Orthorhombic Li4AuNI2 from first principles

This crystal was built from Li4CuNCl2 (Immm; itself a constructed crystal) by replacing Cl by I, then replacing Cu by Au.

Method
Our DFT code relaxed the cell in HSE06, with our DFT code's soft PAW datasets, plane waves to 420 eV, Gaussian smearing of 0.02 eV. A copy was also relaxed with r2SCAN (our DFT code) and the machine-learned potential PET-MAD-S 1.6.

Computing times, on virtual CPUs of a shared AMD EPYC server
Method | k-points | One run
HSE06 (our DFT code) | 7×7×7 | 68 s on 6 CPUs
r2SCAN (our DFT code) | 7×7×7 | 88 s on 1 CPU
MS0 (VASP) | 7×7×7 | not given
r2SCAN+D3(BJ) (GPAW) | 7×7×7 | not given
DD-r2SCANH (our DFT code) | 4×4×4 | 83 s on 2 CPUs
PET-MAD-S 1.6 | n/a | under 1 s on 1 CPU
One run is the wall time to compute the 8-atom cell from scratch, at fixed geometry with those k-points, plus any analysis of its bands, orbitals and charges, which differs between methods. One run of DD-r2SCANH (our DFT code) leaves out the run for its permittivity.

A machine-learned potential finds that this structure, once disturbed, distorts and gains at least 5 meV per atom. Spin-orbit coupling is left out of the properties listed below, though the crystal holds I. The formation energy's elemental references include the I2 molecule.

Structure
The crystal is orthorhombic (Immm). Its primitive cell in fractional coordinates:
a, b, c = 4.084, 6.695, 7.344 Å; α, β, γ = 117.12°, 106.14°, 90°
Li 0.6162 0.9147 0.2324
Li 0.3838 0.0853 0.7676
Li 0.6162 0.3177 0.2324
Li 0.3838 0.6823 0.7676
N 0.5 0 0
I 0.175 0.675 0.3501
I 0.825 0.325 0.6499
Au 0 0 0

Properties
Band gap (eV): HSE06 gives 2.08, r2SCAN gives 1.16
Formation energy (eV/atom): HSE06 gives −0.805, r2SCAN gives −0.878, PET-MAD-S 1.6 gives −0.892
Volume per atom (Å³): HSE06 gives 21.22, r2SCAN gives 21.30, PET-MAD-S 1.6 gives 21.35
Bulk modulus (GPa): PET-MAD-S 1.6 gives 29

In HSE06 the gap is nearly direct. The hybrid DD-r2SCANH in our DFT code disagrees on the band gap, giving 2.72 eV.

Stability
At 0 K, HSE06 finds it unstable, with imaginary vibration at the zone centre (down to 95i cm⁻¹).